Relaxed structures: P-3m1 CaZn2As2(10-11) on Pmn21 Cu2CdGeS4(010)

3 cells of CaZn2As2(10-11) on 2 of Cu2CdGeS4(010), with [01-1-1] along [101]; the film is strained by +1.3% and −2.1% in the plane and +0.5% along its normal. The learned potential PET-MAD placed the film on the substrate, for up to three pairs of terminations. DFT then relaxed up to 6 Å on each side of the interface, with the rest of the substrate held and the rest of the film rigid, and the same atoms of each slab alone.

The interface (42 As, 21 Ca, 16 Cd, 32 Cu, 16 Ge, 64 S and 42 Zn atoms), relaxed in r2SCAN+rVV10:
233
Lattice="6.2783 7.665 0 -6.2783 7.665 0 0 0 60.48" pbc="T T F"
S 0.836 1.771 6.991
S 0.841 5.896 6.993
S 0.836 9.436 6.991
S 0.841 13.561 6.993
Cu -3.366 5.775 7.741
Cu 2.912 5.775 7.741
Cu -3.368 9.551 7.738
Cu 2.91 9.551 7.738
S -2.206 7.663 7.85
S 4.072 7.663 7.85
Ge -6.225 7.665 8.079
Ge 0.054 7.665 8.079
S -2.468 3.831 8.346
Cd 0.108 3.834 8.255
S -2.468 11.496 8.346
Cd 0.108 11.499 8.255
S -5.648 7.669 10.277
Cd -3.099 7.664 10.281
S 0.63 7.669 10.277
Cd 3.18 7.664 10.281
Ge -3.105 3.832 10.502
Ge -3.105 11.497 10.502
S 0.943 3.834 10.664
S 0.943 11.499 10.664
Cu 0.029 1.885 11.412
Cu 0.028 5.787 11.41
Cu 0.029 9.55 11.412
Cu 0.028 13.452 11.41
S -2.246 5.601 11.55
S 4.032 5.601 11.55
S -2.246 9.73 11.55
S 4.032 9.73 11.55
S 0.893 1.768 13.544
S 0.893 5.897 13.544
S 0.893 9.433 13.544
S 0.893 13.562 13.544
Cu -3.117 5.74 13.682
Cu 3.161 5.74 13.682
Cu -3.117 9.59 13.682
Cu 3.161 9.59 13.682
S -2.177 7.665 14.462
S 4.102 7.665 14.462
Ge -6.216 7.665 14.639
Ge 0.063 7.665 14.639
S -2.494 3.833 14.797
Cd 0.047 3.833 14.778
S -2.494 11.498 14.797
Cd 0.047 11.498 14.778
S -5.633 7.665 16.806
Cd -3.092 7.665 16.825
S 0.645 7.665 16.806
Cd 3.186 7.665 16.825
Ge -3.076 3.833 16.965
Ge -3.076 11.498 16.965
S 0.962 3.833 17.141
S 0.962 11.498 17.141
Cu 0.022 1.908 17.921
Cu 0.022 5.757 17.921
Cu 0.022 9.573 17.921
Cu 0.022 13.422 17.921
S -2.246 5.601 18.059
S 4.032 5.601 18.059
S -2.246 9.73 18.059
S 4.032 9.73 18.059
S 0.893 1.768 20.053
S 0.893 5.897 20.053
S 0.893 9.433 20.053
S 0.893 13.562 20.053
Cu -3.117 5.74 20.191
Cu 3.161 5.74 20.191
Cu -3.117 9.59 20.191
Cu 3.161 9.59 20.191
S -2.177 7.665 20.971
S 4.102 7.665 20.971
Ge -6.216 7.665 21.148
Ge 0.063 7.665 21.148
S -2.494 3.833 21.306
Cd 0.047 3.833 21.287
S -2.494 11.498 21.306
Cd 0.047 11.498 21.287
S -5.633 7.665 23.315
Cd -3.092 7.665 23.334
S 0.645 7.665 23.315
Cd 3.186 7.665 23.334
Ge -3.076 3.833 23.474
Ge -3.076 11.498 23.474
S 0.962 3.833 23.65
S 0.962 11.498 23.65
Cu 0.022 1.908 24.43
Cu 0.022 5.757 24.43
Cu 0.022 9.573 24.43
Cu 0.022 13.422 24.43
S -2.246 5.601 24.568
S 4.032 5.601 24.568
S -2.246 9.73 24.568
S 4.032 9.73 24.568
S 0.872 1.79 26.584
S 0.868 5.86 26.57
S 0.878 9.457 26.556
S 0.885 13.535 26.567
Cu -3.114 5.735 26.694
Cu 3.138 5.737 26.683
Cu -3.133 9.602 26.694
Cu 3.145 9.589 26.681
S -2.174 7.674 27.434
S 4.092 7.663 27.439
Ge -6.228 7.649 27.633
Ge 0.066 7.673 27.623
S -2.534 3.817 27.806
S -2.53 11.508 27.816
Cd 0.019 3.834 27.888
Cd 0.017 11.501 27.857
S -5.699 7.525 29.799
S 0.756 7.662 29.762
Cd 3.322 7.676 29.834
Cd -3.208 7.792 29.751
Ge -3.106 3.839 29.98
Ge -3.054 11.506 30.001
S 0.943 11.293 30.222
S 0.968 3.749 30.336
Cu -0.171 1.855 30.41
Cu -0.038 5.691 30.397
S -2.214 5.719 30.817
S -2.181 9.725 31.01
S 4.016 5.584 31.117
S 4.002 9.775 31.132
Cu 0.083 9.329 31.267
Cu -0.265 12.303 31.848
Zn -1.779 6.42 33.171
Zn 2.406 6.424 33.172
As 0.315 7.804 33.256
Zn 0.293 14.258 33.441
As -3.883 7.732 33.626
As 4.464 7.715 33.745
Ca 2.452 9.847 33.77
Ca 0.268 2.155 33.862
Ca -1.874 9.838 33.856
As 0.269 11.907 34.123
As -1.793 4.231 34.214
As 2.337 4.225 34.163
Zn -3.853 5.454 34.941
Zn 4.411 5.412 34.989
Zn 0.281 5.178 35.056
Zn 0.292 8.143 35.911
Zn -3.916 8.141 36.109
Zn 4.462 8.152 36.191
As 0.281 1.692 36.848
As -1.796 9.323 36.804
As 2.345 9.342 36.8
Ca -1.846 3.779 37.128
Ca 2.388 3.773 37.121
Ca 0.27 11.441 37.104
As 0.274 5.968 37.34
As -3.928 5.888 37.384
As 4.459 5.878 37.415
Zn -1.823 7.099 38.056
Zn 2.362 7.099 38.056
Zn 0.269 14.764 38.056
Zn 0.273 2.09 39.329
Zn -1.819 9.755 39.329
Zn 2.366 9.755 39.329
As -1.819 3.299 40.043
As 2.367 3.299 40.043
As 0.274 10.964 40.043
Ca -3.913 5.395 40.292
Ca 0.272 5.395 40.292
Ca -1.821 13.06 40.292
As -6.007 7.493 40.543
As -1.822 7.493 40.543
As 2.364 7.493 40.543
Zn -3.916 8.701 41.255
Zn 0.27 8.701 41.255
Zn 4.455 8.701 41.255
Zn -1.819 3.693 42.528
Zn 2.366 3.693 42.528
Zn 0.273 11.358 42.528
As -3.912 4.901 43.242
As 0.274 4.901 43.242
As -1.819 12.566 43.242
Ca -1.821 6.997 43.491
Ca 2.365 6.997 43.491
Ca 0.272 14.662 43.491
As -3.914 9.095 43.742
As 0.271 9.095 43.742
As 4.457 9.095 43.742
Zn 0.269 2.638 44.454
Zn -1.823 10.304 44.454
Zn 2.362 10.303 44.454
Zn -3.912 5.295 45.727
Zn 0.273 5.295 45.727
Zn -1.819 12.96 45.727
As -1.819 6.504 46.441
As 2.367 6.504 46.441
As 0.274 14.169 46.441
Ca -3.913 8.6 46.691
Ca 0.272 8.6 46.691
Ca 4.458 8.6 46.691
As 0.271 3.033 46.941
As -1.822 10.697 46.941
As 2.364 10.698 46.941
Zn -1.823 4.241 47.654
Zn 2.362 4.241 47.654
Zn 0.27 11.906 47.654
Zn -1.819 6.898 48.927
Zn 2.366 6.898 48.927
Zn 0.273 14.563 48.927
As -3.914 8.098 49.591
As 0.272 8.098 49.591
As 4.457 8.098 49.591
Ca 0.27 2.535 49.888
Ca -1.823 10.2 49.888
Ca 2.363 10.2 49.888
As -1.822 4.644 50.143
As 2.363 4.644 50.143
As 0.27 12.309 50.143
Zn -3.914 5.864 50.878
Zn 0.271 5.865 50.878
Zn 4.457 5.864 50.878
Zn -3.914 8.606 52.01
Zn 0.271 8.606 52.01
Zn 4.457 8.606 52.01
As 0.269 2.074 52.896
As -1.823 9.739 52.896
As 2.362 9.739 52.896
Ca -1.824 4.131 53.053
Ca 2.361 4.131 53.053
Ca 0.268 11.796 53.053
As -3.915 6.206 53.391
As 0.27 6.206 53.391
As 4.456 6.206 53.391
Zn -6.007 7.437 53.52
Zn -1.821 7.437 53.52
Zn 2.364 7.437 53.52

The strained slab of P-3m1 CaZn2As2(10-11) alone (42 As, 21 Ca and 42 Zn atoms), relaxed in r2SCAN+rVV10:
105
Lattice="6.2783 7.665 0 -6.2783 7.665 0 0 0 33.6" pbc="T T F"
Zn -1.821 6.56 6.784
Zn 2.365 6.56 6.783
Zn 0.272 14.225 6.784
As -3.913 7.801 6.892
As 0.272 7.801 6.892
As 4.457 7.801 6.892
Ca 0.272 2.188 7.261
Ca -1.821 9.853 7.261
Ca 2.365 9.853 7.261
As -1.821 4.25 7.383
As 2.365 4.25 7.383
As 0.272 11.915 7.383
Zn -3.914 5.378 8.254
Zn 0.272 5.377 8.254
Zn -1.821 13.043 8.254
Zn -3.911 8.136 9.405
Zn 0.274 8.136 9.405
Zn 4.46 8.136 9.405
As 0.275 1.679 10.158
As -1.818 9.344 10.158
As 2.368 9.344 10.158
Ca -1.819 3.788 10.406
Ca 2.367 3.788 10.406
Ca 0.274 11.453 10.406
As -3.911 5.899 10.678
As 0.275 5.899 10.678
As 4.46 5.899 10.678
Zn -1.818 7.09 11.368
Zn 2.367 7.09 11.368
Zn 0.275 14.755 11.368
Zn 0.278 2.082 12.641
Zn -1.814 9.747 12.641
Zn 2.371 9.747 12.641
As -1.814 3.29 13.355
As 2.372 3.29 13.355
As 0.279 10.955 13.355
Ca -3.908 5.386 13.604
Ca 0.277 5.386 13.604
Ca -1.816 13.051 13.604
As -6.002 7.484 13.855
As -1.817 7.484 13.855
As 2.369 7.484 13.855
Zn -3.911 8.692 14.567
Zn 0.275 8.692 14.567
Zn 4.46 8.692 14.567
Zn -1.814 3.684 15.84
Zn 2.371 3.684 15.84
Zn 0.278 11.349 15.84
As -3.907 4.892 16.554
As 0.279 4.892 16.554
As -1.814 12.557 16.554
Ca -1.816 6.989 16.803
Ca 2.37 6.989 16.803
Ca 0.277 14.654 16.803
As -3.909 9.086 17.054
As 0.276 9.086 17.054
As 4.462 9.086 17.054
Zn 0.274 2.63 17.766
Zn -1.818 10.295 17.766
Zn 2.367 10.295 17.766
Zn -3.907 5.287 19.039
Zn 0.278 5.287 19.039
Zn -1.814 12.952 19.039
As -1.814 6.495 19.753
As 2.372 6.495 19.753
As 0.279 14.16 19.753
Ca -3.908 8.591 20.003
Ca 0.277 8.591 20.003
Ca 4.463 8.591 20.003
As 0.276 3.024 20.253
As -1.817 10.689 20.253
As 2.369 10.689 20.253
Zn -1.818 4.232 20.966
Zn 2.367 4.232 20.966
Zn 0.274 11.897 20.966
Zn -1.814 6.889 22.239
Zn 2.371 6.889 22.239
Zn 0.278 14.554 22.239
As -3.909 8.089 22.904
As 0.277 8.089 22.904
As 4.462 8.089 22.904
Ca 0.275 2.527 23.2
Ca -1.818 10.192 23.2
Ca 2.368 10.192 23.2
As -1.817 4.635 23.455
As 2.368 4.635 23.455
As 0.275 12.3 23.455
Zn -3.909 5.856 24.19
Zn 0.276 5.856 24.19
Zn 4.462 5.856 24.19
Zn -3.909 8.598 25.322
Zn 0.277 8.598 25.322
Zn 4.462 8.598 25.322
As 0.274 2.065 26.208
As -1.818 9.73 26.208
As 2.367 9.73 26.208
Ca -1.819 4.122 26.365
Ca 2.366 4.122 26.365
Ca 0.273 11.787 26.365
As -3.91 6.197 26.703
As 0.276 6.197 26.703
As 4.461 6.197 26.703
Zn -6.002 7.429 26.832
Zn -1.817 7.429 26.832
Zn 2.369 7.429 26.832
